Relaxed surfaces of TeSr12Al10Ga4O32 (I-4)

Miller indices refer to the conventional cell with roughly a = 12.4 Å, c = 12.6 Å. A slab's termination, or an adsorbate's site, needn't be the most stable one. Unless it was free, the lattice is the bulk crystal's, which may come from another functional.

A (100) slab (20 Al, 8 Ga, 64 O, 24 Sr and 2 Te atoms), relaxed in r2SCAN with the first 49 atoms held:
118
Lattice="12.3951 0 0 0 12.5546 0 0 0 27.68" pbc="T T F"
O 11.654 10.001 11.688
O 11.941 2.78 11.779
O 6.779 6.452 11.798
O 4.341 10.362 11.866
O 1.863 11.501 12.024
Sr 1.68 1.482 12.12
Al 5.993 4.865 12.148
Ga 0.152 4.473 12.241
Al 10.83 1.529 12.331
Sr 11.033 7.783 12.348
Sr 7.559 1.506 12.379
Al 7.762 7.806 12.396
Ga 6.045 10.75 12.487
Sr 4.518 7.759 12.607
Al 0.204 11.143 12.579
O 4.334 5.224 12.703
O 11.813 0.175 12.93
O 1.856 4.085 12.862
O 6.652 9.057 12.949
O 6.939 3.724 13.039
O 11.467 5.48 13.257
O 9.794 2.193 13.606
O 8.957 7.331 13.599
Sr 9.052 4.796 13.783
Al 3.131 4.749 13.898
Sr 3.114 11.049 14.101
O 0.578 10.539 14.23
O 5.647 11.503 14.166
O 2.205 0.797 14.535
O 3.774 8.831 14.721
O 7.494 1.052 14.912
O 2.533 6.103 14.881
O 11.162 8.293 14.884
O 3.684 3.498 15.008
Ga 9.173 1.804 15.31
Al 9.512 7.689 15.258
Al 6.198 0 15.462
Sr 0 0.172 15.462
Sr 6.198 3.247 15.462
Sr 0 6.105 15.462
Te 6.198 6.277 15.462
Sr 6.198 9.307 15.462
Al 0 9.416 15.462
Ga 3.222 1.804 15.615
Al 2.883 7.689 15.667
O 8.711 3.498 15.917
O 4.901 1.052 16.012
O 9.862 6.103 16.044
O 1.233 8.293 16.04
Te 12.24 12.326 7.446
Sr 9.303 4.813 7.731
O 11.668 5.162 8.138
O 6.975 4.326 8.183
Al 10.016 11.501 8.161
O 8.474 7.056 8.432
O 5.011 2.009 8.698
O 8.722 12.497 8.664
O 9.931 2.746 8.752
O 1.236 7.416 8.788
O 9.91 9.95 8.903
Sr 12.207 3.07 9.138
Al 6.273 3.187 9.254
Sr 6.376 6.343 9.281
Al 12.314 6.277 9.261
Sr 6.294 12.433 9.25
Al 3.552 1.482 9.375
Ga 9.462 8.134 9.422
Sr 0.036 9.595 9.354
Al 9.052 1.521 9.519
Ga 2.74 8.036 9.484
O 2.496 9.791 9.748
O 11.169 7.516 9.842
O 7.374 1.951 9.922
O 2.295 2.468 9.901
O 3.722 12.435 9.962
O 4.055 7.059 10.08
O 5.551 4.207 10.521
Sr 3.06 4.746 10.649
O 0.587 5.282 10.587
Al 3.103 11.025 10.847
O 9.732 0.936 11.073
O 8.787 8.522 11.122
Sr 9.378 10.949 11.294
O 7.064 11.754 11.386
O 8.597 8.813 16.169
O 10.201 0.793 16.341
O 11.856 10.545 16.677
O 6.785 11.482 16.689
Al 9.317 4.739 17.06
Sr 3.337 4.806 17.23
Sr 9.317 10.99 17.225
O 2.561 2.332 17.259
O 3.435 7.282 17.275
O 0.935 5.531 17.744
O 0.555 0.335 17.785
O 10.696 3.968 17.836
O 5.666 9.053 17.808
O 5.536 3.725 17.851
Al 6.4 5.188 18.108
O 8.127 5.251 18.223
Ga 0.003 4.168 18.334
Al 12.311 11.26 18.301
Sr 7.831 7.894 18.368
Ga 6.381 10.701 18.439
Al 4.57 7.883 18.534
Sr 4.806 1.402 18.624
Al 1.647 1.481 18.551
Sr 1.467 8.045 18.649
Sr 10.765 1.416 18.668
O 5.644 6.507 18.908
O 7.991 10.115 18.982
O 10.791 11.729 18.967
O 1.084 10.282 19.074
O 0.487 2.701 19.189
O 5.238 11.769 19.266
O 2.785 0.813 19.627
O 3.497 8.549 19.701
Sr 3.142 10.963 20.071

A (100) slab (20 Al, 8 Ga, 64 O, 24 Sr and 2 Te atoms), relaxed in r2SCAN with the first 66 atoms held:
118
Lattice="12.3951 0 0 0 12.5546 0 0 0 30.2801" pbc="T T F"
Al 6.198 0 12.041
Sr 0 0.172 12.041
Sr 6.198 3.247 12.041
Sr 0 6.105 12.041
Te 6.198 6.277 12.041
Sr 6.198 9.307 12.041
Al 0 9.416 12.041
Ga 3.222 1.804 12.194
Al 2.883 7.689 12.246
O 8.711 3.498 12.495
O 4.901 1.052 12.591
O 9.862 6.103 12.623
O 1.233 8.293 12.619
O 8.621 8.831 12.783
O 10.19 0.797 12.969
O 11.817 10.539 13.274
O 6.748 11.503 13.337
Sr 9.281 11.049 13.403
Al 9.264 4.749 13.606
Sr 3.343 4.796 13.721
O 2.601 2.193 13.898
O 3.438 7.331 13.904
O 0.928 5.48 14.246
O 5.456 3.724 14.464
O 0.582 0.175 14.574
O 10.539 4.085 14.642
O 5.743 9.057 14.555
O 8.061 5.224 14.801
Sr 7.877 7.759 14.896
Al 12.191 11.143 14.925
Ga 6.35 10.75 15.017
Sr 4.836 1.506 15.124
Al 4.633 7.806 15.107
Al 1.565 1.529 15.173
Sr 1.362 7.783 15.156
Ga 12.243 4.473 15.263
Sr 10.715 1.482 15.384
Al 6.402 4.865 15.355
O 10.532 11.501 15.479
O 8.054 10.362 15.638
O 0.454 2.78 15.725
O 5.616 6.452 15.706
O 0.741 10.001 15.816
O 5.27 11.757 16.034
O 2.759 1.054 16.376
O 3.597 8.47 16.383
Sr 2.855 11.073 16.559
Al 9.329 11.026 16.674
Sr 9.312 4.771 16.877
O 11.845 5.225 16.943
O 6.775 4.262 17.006
O 8.403 7.075 17.311
O 9.972 2.554 17.497
O 4.965 2.016 17.661
O 1.296 7.329 17.689
O 8.73 12.38 17.657
O 9.881 9.775 17.785
Al 3.314 1.412 18.034
Ga 2.976 8.082 18.086
Te 0 0 18.239
Sr 0 3.03 18.239
Al 6.198 3.139 18.239
Al 0 6.277 18.239
Sr 6.198 6.45 18.239
Sr 0 9.524 18.239
Sr 6.198 12.382 18.239
O 9.195 8.349 7.811
O 6.703 6.707 8.497
O 4.21 10.302 8.451
Al 7.938 7.953 8.865
Sr 11.069 7.822 8.99
Sr 4.546 7.899 8.985
O 4.395 5.356 9.214
Ga 5.75 10.652 9.196
Al 6.163 5.279 9.278
O 6.779 9.223 9.488
O 7.037 3.925 9.756
O 11.429 5.678 9.937
Sr 9.264 4.944 10.233
O 8.846 7.344 10.283
Sr 2.817 11.041 10.426
Al 3.752 5.055 10.766
O 5.631 11.527 10.759
O 0.551 10.572 10.853
O 3.793 8.784 11.225
O 2.173 0.696 11.29
O 2.594 6.083 11.521
O 11.146 8.321 11.51
O 7.501 1.046 11.556
O 3.727 3.52 11.567
Al 9.536 7.701 11.839
Ga 8.925 1.756 12.28
Ga 9.667 8.034 18
Al 9.057 1.424 18.441
O 11.091 7.324 18.724
O 2.471 9.797 18.713
O 7.446 2.044 18.77
O 3.604 12.36 18.759
O 4.024 6.974 18.99
O 2.405 2.506 19.055
O 5.647 4.295 19.427
O 0.567 5.25 19.521
Al 2.446 11.332 19.514
Sr 3.381 4.763 19.854
O 9.747 1.067 19.997
Sr 9.328 11.222 20.047
O 7.164 11.955 20.343
O 11.555 10.202 20.524
O 11.813 2.946 20.792
Al 0.034 11.557 21.002
Ga 0.448 4.375 21.084
O 1.803 11.634 21.066
Sr 7.523 1.544 21.29
Sr 1.652 1.621 21.295
Al 10.655 1.675 21.415
O 11.889 0.43 21.783
O 1.988 4.025 21.829
O 9.397 2.072 22.469

A (310) slab (30 Al, 12 Ga, 96 O, 36 Sr and 3 Te atoms), relaxed in r2SCAN with the first 72 atoms held:
177
Lattice="12.5546 0 0 -6.2773 19.5983 0 0 0 28.6419" pbc="T T F"
Ga 8.082 7.043 11.975
O -2.016 14.706 12.001
O 5.224 3.207 12.128
O 8.293 12.781 12.05
Al -1.412 16.39 12.169
Ga 4.473 16.727 12.227
Sr 7.759 3.24 12.332
Al 1.412 6.985 12.312
Sr -1.482 8.53 12.343
O 1.054 8.734 12.311
O 10.362 3.999 12.4
O -0.175 6.129 12.396
O 7.075 5.697 12.598
O 11.503 1.404 12.911
O 2.193 11.135 12.944
Al 0 0 13.023
Sr 3.247 0 13.023
Te 6.277 0 13.023
Sr 9.307 0 13.023
O 8.47 8.463 13.103
O 5.225 18.195 13.135
O 0.797 13.902 13.449
O 4.085 15.599 13.647
O 7.331 10.864 13.736
Sr 4.796 11.068 13.703
Al 7.689 12.613 13.734
O 6.103 13.47 13.65
Sr 1.482 16.359 13.714
Ga 10.75 2.871 13.82
Al 4.865 3.209 13.877
O -1.054 16.391 13.918
O 4.262 4.893 14.045
O 2.016 6.818 13.996
Ga 1.804 12.555 14.072
O 9.057 2.241 14.249
O 1.052 0.112 14.427
Sr -1.506 14.026 14.449
O 3.724 2.064 14.493
Al 7.806 9.345 14.489
Al 4.749 14.213 14.529
O 6.452 3.293 14.734
Sr 1.506 9.265 14.676
O 3.498 12.985 14.702
O -0.797 8.265 14.8
O -3.724 13.229 14.878
Sr -0.172 5.879 14.983
Al 3.139 5.879 14.983
Sr 6.45 5.879 14.983
O 2.554 18.129 15.088
O -0.797 3.494 15.166
O 6.452 8.466 15.232
Sr 1.506 2.494 15.29
O -2.78 18.373 15.264
Al -1.529 17.144 15.437
Al 7.806 2.414 15.477
O 3.724 9.695 15.473
O 1.052 11.647 15.539
Sr 4.771 17.332 15.517
O 9.057 9.518 15.717
O 4.262 6.866 15.921
Ga -4.473 18.802 15.894
O 2.016 4.941 15.97
O 5.224 14.966 16.048
Al 4.865 8.55 16.089
Ga -1.804 8.888 16.146
O 7.331 0.895 16.23
Al 1.412 18.744 16.232
Sr 4.796 0.691 16.263
Sr -4.796 14.999 16.252
O -2.193 15.758 16.319
O -0.175 17.888 16.316
O -5.48 17.456 16.517
O 2.757 5.879 7.949
Te -0.288 9.921 7.948
Ga 4.285 5.339 8.587
O 7.658 8.657 8.81
Sr 9.802 8.027 8.909
Sr 2.344 8.065 8.941
O 5.731 6.216 9.109
O -4.034 18.95 9.099
O 4.724 8.83 9.212
Al 6.249 7.904 9.404
Sr 1.409 4.475 9.589
Sr -1.773 18.988 9.614
O 4.043 3.955 9.749
O 0.918 18.731 9.738
O 5.974 1.695 9.802
O 0.752 2.188 9.778
O -0.968 4.709 9.994
Ga 1.742 0.751 10.136
Al -1.405 11.02 10.094
O -2.025 12.667 10.178
O -4.315 14.742 10.181
Al 7.308 0.773 10.327
O 2.575 10.178 10.318
Ga 4.354 10.224 10.257
Sr 11.086 2.392 10.45
Sr -4.786 17.079 10.452
Al 4.646 2.533 10.604
O -2.515 9.78 10.609
O 3.446 1.287 10.852
O 8.769 1.444 10.907
O 2.424 6.489 11.001
Al -3.177 13.746 11.007
Sr 6.232 13.81 11.02
O 5.534 16.068 10.985
Al 1.207 17.65 11.027
Sr 0.035 13.653 11.105
O 9.77 6.663 11.242
O 6.577 7.892 11.158
Sr 7.768 10.23 11.19
O 5.394 11.306 11.17
O -0.074 11.163 11.284
O 0.204 16.291 11.37
Al -1.524 5.381 11.472
O -2.467 17.594 11.522
Sr 4.845 5.784 11.598
Al 1.413 10.323 11.606
O -5.185 19.435 11.689
O 2.739 17.417 11.794
Sr -3.156 11.723 16.839
O -1.13 13.12 16.787
O 8.398 3.353 16.897
O 2.158 0.649 17.046
Al 0.001 11.775 16.962
Sr 3.168 11.792 17.013
O -1.045 10.333 17.08
Te 6.349 11.86 17.171
Sr 10.953 3.322 17.497
O -0.301 5.481 17.457
O 6.962 6.03 17.487
O -2.299 7.675 17.463
Al 1.351 4.851 17.648
Ga 8.311 4.962 17.734
Sr 7.761 8.487 17.662
Ga -1.792 14.611 17.748
O 5.255 8.627 17.808
Al 4.787 14.938 17.783
O 0.995 3.049 17.85
O 4.322 16.651 17.943
O 2.137 18.635 17.873
O -3.542 13.977 18.175
Al 1.295 1.437 18.272
O 1.025 11.967 18.348
Sr 4.518 6.289 18.442
Al -1.468 6.43 18.423
O 3.686 13.811 18.445
O 5.548 0.397 18.566
Sr 7.671 1.279 18.62
O 9.811 5.172 18.626
O 6.414 15 18.649
O 2.315 5.557 18.842
Al 7.487 13.638 18.929
Sr 6.428 17.417 18.889
Al 3.098 17.536 18.898
Sr -0.144 17.624 18.88
O -0.76 15.296 18.995
O 10.124 1.777 19.133
O 8.782 10.233 19.124
O 3.444 10.568 19.127
O 0.26 0.506 19.254
Al 4.615 9.267 19.374
Al 11.09 0.499 19.546
Sr -1.405 9.441 19.499
Sr 1.437 14.301 19.564
Al 7.348 10.972 19.703
O -0.781 7.174 19.785
O 1.929 16.651 19.759
O 4.348 18.501 19.804
Ga 1.763 11.078 19.903
O 3.937 7.843 20.071
O 5.956 10.103 20.189
Sr 1.581 7.413 20.343
O 0.772 9.663 20.322
Sr 4.548 12.405 20.336
O 7.285 12.625 20.304
O 2.286 12.484 20.923

A (110) slab (20 Al, 8 Ga, 64 O, 24 Sr and 2 Te atoms), relaxed in r2SCAN with the first 68 atoms held:
118
Lattice="10.7807 0 0 -3.4704 10.2068 0 0 0 33.683" pbc="T T F"
O 1.981 5.008 12.083
O 7.51 1.047 12.19
Sr 9.036 3.072 12.387
Al -1.698 7.057 12.617
O 3.306 0.773 12.745
Sr 5.333 2.049 12.773
O -0.756 5.566 12.786
O 4.697 5.652 12.861
O 7.398 6.725 13.012
Ga 0.806 4.924 13.552
O 0.434 3.108 13.654
O 6.948 3.726 13.723
O -1.131 8.316 13.736
Al 7.936 0.301 13.755
Ga 6.329 5.408 13.768
O 4.857 8.823 13.794
Al -0.861 10.074 14.044
O 9.11 1.412 14.559
O 6.421 0.643 14.658
Sr 3.542 7.037 14.699
O 1.129 0.488 14.824
Al 0.027 1.861 14.83
Sr 7.123 8.518 14.762
O 1.429 5.717 15.035
O 5.932 6.169 15.412
O 0.225 10.039 15.475
Al 5.39 0 15.938
Sr 7.318 2.692 15.938
Sr -0.008 7.515 15.938
O 2.307 8.548 16.401
O 0.276 2.499 16.465
O -2.173 8.297 16.841
Al 5.408 5.728 17.046
Sr 2.117 4.383 17.114
O 3.753 6.329 17.052
Sr 1.866 0.516 17.178
O 5.668 1.183 17.218
O 5.529 3.976 17.318
Al 2.69 7.532 17.833
O 3.135 2.335 18.083
Al 4.856 2.507 18.122
Ga -0.572 2.629 18.108
O 1.112 6.71 18.14
O 8.416 2.674 18.153
O 6.458 6.515 18.222
Ga 8.058 7.452 18.324
O 0.331 4.066 18.864
O 0.184 1.162 19.015
Sr 7.349 0.606 19.103
O -1.612 6.179 19.09
O 3.323 8.483 19.131
Al 0.103 5.767 19.259
Sr 7.125 4.441 19.49
O 5.699 2.344 19.687
O 7.759 8.591 19.793
Al 0 0 20.32
Sr 1.891 2.64 20.32
Te 3.655 5.103 20.32
Sr 5.42 7.567 20.32
O 5.636 10.112 20.848
O 0.384 6.15 20.954
Sr 1.911 8.175 21.151
Al 5.427 1.954 21.382
O 6.961 5.877 21.51
Sr -1.792 7.152 21.538
O 1.041 0.548 21.626
O 6.369 0.463 21.551
O 3.743 1.622 21.777
O 3.988 7.645 7.73
O 0.046 1.264 8.128
O 5.005 3.454 8.209
Sr 5.316 5.702 8.219
Sr 5.469 9.402 8.18
O -1.638 9.151 8.642
Al 1.522 0.626 8.734
O 6.75 7.47 9.241
Ga 3.072 7.677 9.292
O 2.807 1.497 9.438
O 8.277 1.452 9.394
Al 9.911 1.966 9.437
Ga 4.467 2.457 9.524
O 1.35 7.664 9.713
Al -2.552 8.157 9.734
O 3.91 6.212 10.237
O 3.95 9.142 10.159
O -0.362 3.338 10.314
O 5.481 1.103 10.35
Sr 0.279 5.701 10.373
Al 7.169 0.638 10.494
Sr 0.261 9.543 10.617
O -1.481 7.417 10.892
O 4.071 3.437 11.123
Te 0.035 0.016 11.318
Al 3.674 5.083 11.552
Sr 5.425 7.707 11.567
Sr 1.889 2.483 11.67
Ga 4.48 10.038 22.337
O 4.103 8.151 22.379
O 6.009 3.192 22.508
O 1.244 3.665 22.493
Al 0.761 5.328 22.499
O -0.171 8.819 22.458
Ga 2.673 0.306 22.615
Al 6.366 4.946 22.895
Al 3.715 6.529 22.896
O 2.016 6.424 23.233
O -0.709 5.759 23.312
Sr 3.394 3.286 23.556
O 4.798 5.442 23.602
O 8.602 0.707 23.718
Sr 0.062 1.808 23.795
O 2.405 1.14 24.203
O 7.498 4.868 24.193
Sr 7.491 2.523 24.684
Al -1.596 5.09 24.747
Sr 0.137 7.673 24.712
O 9.582 3.391 24.997
O -1.206 6.36 25.842

A (121) slab (30 Al, 12 Ga, 96 O, 36 Sr and 3 Te atoms), relaxed in r2SCAN with the first 71 atoms held:
177
Lattice="10.7807 0 0 -0.1847 17.6415 0 0 0 30.4488" pbc="T T F"
O 6.777 0.069 12.144
O 2.093 5.569 12.219
O 1.017 2.462 12.305
O 7.39 14.502 12.285
Sr 5.05 15.653 12.336
Sr 10.483 4.462 12.407
O 0.015 17.197 12.49
O 5.81 2.873 12.607
O 8.37 5.774 12.771
O 2.953 14.267 12.913
O 7.217 9.277 13.129
O 1.828 10.794 13.129
Sr 3.478 8.848 13.49
Sr 8.807 11.353 13.496
Te 3.47 0.149 13.56
O 3.558 3.894 14.026
Ga 2.489 5.413 14.024
Ga 7.689 14.761 14.126
O 8.799 16.246 14.093
Al 5.243 3.41 14.203
Al 10.514 16.687 14.151
Ga 7.747 5.725 14.451
Al 2.32 14.447 14.512
Sr 6.94 0.311 14.61
O 0.857 4.751 14.69
O 0.743 15.313 14.654
O 6.088 15.523 14.68
Sr 1.706 2.287 14.784
O 6.185 4.788 14.797
Al 1.551 11.184 14.827
O 3.108 6.85 14.899
Al 6.968 9.019 14.864
O 8.238 13.291 14.992
O 1.938 12.854 15.25
O 0.146 0.326 15.339
O 7.375 7.353 15.265
O 5.27 9.274 15.323
O 10.636 11.1 15.313
O 5.514 2.229 15.481
O 2.581 9.99 15.619
O 8.07 10.208 15.552
O 8.922 4.923 15.685
O 3.384 15.103 15.788
Al 10.596 4.578 16.095
Al 5.039 15.622 16.091
Sr 10.403 13.521 16.165
Sr 5.197 6.754 16.383
Al 9.551 10.358 16.537
O 8.232 1.181 16.647
Sr 1.494 7.834 16.556
Al 4.096 9.839 16.573
Ga 10.024 1.197 16.708
O -0.001 2.921 16.651
Sr 6.754 12.066 16.687
Sr 1.748 16.823 16.701
O 5.16 17.277 16.726
Al 4.671 1.31 16.758
O 2.95 1.44 16.877
Sr 7.164 3.448 16.851
O 10.247 8.927 17.214
O 5.563 14.427 17.29
O 0.264 5.718 17.356
Sr 8.705 6.869 17.407
O 4.487 11.32 17.376
Sr 3.173 13.32 17.478
O 3.67 8.414 17.561
O 9.28 11.731 17.678
O 1.06 14.632 17.842
O 6.609 5.484 17.984
O 0.091 0.494 18.2
O 5.483 2.011 18.2
Te 8.869 7.895 7.222
O 9.788 6.276 7.901
O 3.517 0.845 8.066
O 9.132 1.698 8.074
Sr 0.191 0.357 8.392
Sr 5.359 2.215 8.362
O 3.187 12.841 8.368
O 0.003 12.639 8.829
O 5.341 7.455 9.018
Al 7.064 7.772 9.181
Al 1.713 12.444 9.294
Ga 9.82 14.086 9.314
Ga 4.288 6.025 9.413
Al 9.501 5.719 9.524
Ga 3.724 14.201 9.524
Al 3.461 0.153 9.634
Al 8.873 2.319 9.643
Sr 3.467 9.167 9.608
Sr 8.99 10.969 9.628
O 10.223 15.76 9.614
O 4.78 4.366 9.716
O 2.696 6.8 9.663
O 8.194 13.404 9.722
O 3.628 16.026 9.9
O 7.946 6.503 9.991
O 9.252 4.051 10.055
O 7.17 2.252 10.236
O 7.286 9.193 10.206
O 1.81 10.901 10.218
O 1.818 0.43 10.334
O 4.647 1.229 10.477
O 2.116 13.648 10.487
O 9.89 1.205 10.614
O 5.235 13.695 10.59
O 10.677 6.383 10.701
Al 1.58 6.782 11.036
Al 6.943 13.359 10.992
Sr 6.943 4.555 11.131
Sr 8.61 16.694 11.434
Al 0.606 0.994 11.524
Al 6.098 1.486 11.456
Sr 1.607 15.715 11.462
Sr 3.265 3.034 11.602
O 1.728 8.461 11.594
O 4.598 9.949 11.574
Ga 6.395 10.019 11.626
O 10.095 10.183 11.638
O 7.168 11.7 11.558
Al 1.051 10.113 11.651
Sr 8.948 7.924 11.835
Sr 3.501 12.245 11.936
Sr 7.065 0.072 18.569
Sr 1.645 2.51 18.607
Te 6.95 9.12 18.599
O 1.703 7.391 19.124
O 7.064 12.797 19.125
Ga 5.883 14.251 19.112
Ga 0.553 5.93 19.186
Al 3.404 7.893 19.244
Al 8.754 12.29 19.283
Ga 0.456 14.647 19.543
Al 5.964 5.631 19.599
O 4.403 6.492 19.705
O 9.702 6.623 19.691
O 4.265 13.588 19.732
Sr 10.565 8.984 19.753
Al 10.609 0.237 19.929
Al 5.214 2.372 19.908
O 9.7 13.66 19.87
O 6.431 15.744 19.935
O 1.149 4.464 20.006
Sr 5.007 11.207 20.001
O 8.891 0.309 20.237
O 3.499 2.31 20.258
O 5.6 4.043 20.354
O 3.739 9.137 20.412
O 0.043 16.233 20.437
O 9.136 11.093 20.537
O 6.292 1.263 20.752
O 0.892 1.359 20.755
O 1.579 13.98 20.837
O 6.968 6.28 20.903
Al 7.953 9.896 21.035
Sr 8.449 15.556 21.145
Sr 3.209 4.675 21.154
Al 8.705 6.69 21.18
Al 3.283 13.552 21.23
O 1.074 9.89 21.421
O 8.699 8.416 21.54
Al 7.877 0.928 21.604
Al 2.481 1.675 21.612
O 3.085 11.841 21.587
Sr 5.555 8.201 21.718
O 6.479 10.324 21.749
Sr 0.426 11.996 21.682
Sr 5.107 16.743 21.947
Sr 10.653 3.517 22.018
Ga 2.805 9.882 22.025
O 3.163 0.217 22.218
O 8.547 2.374 22.242
Sr 7.192 4.184 22.344
O 9.161 5.421 22.263
O 3.682 14.829 22.322
Sr 1.684 16.029 22.372
O 7.412 17.124 22.531
O 2.194 3.103 22.56
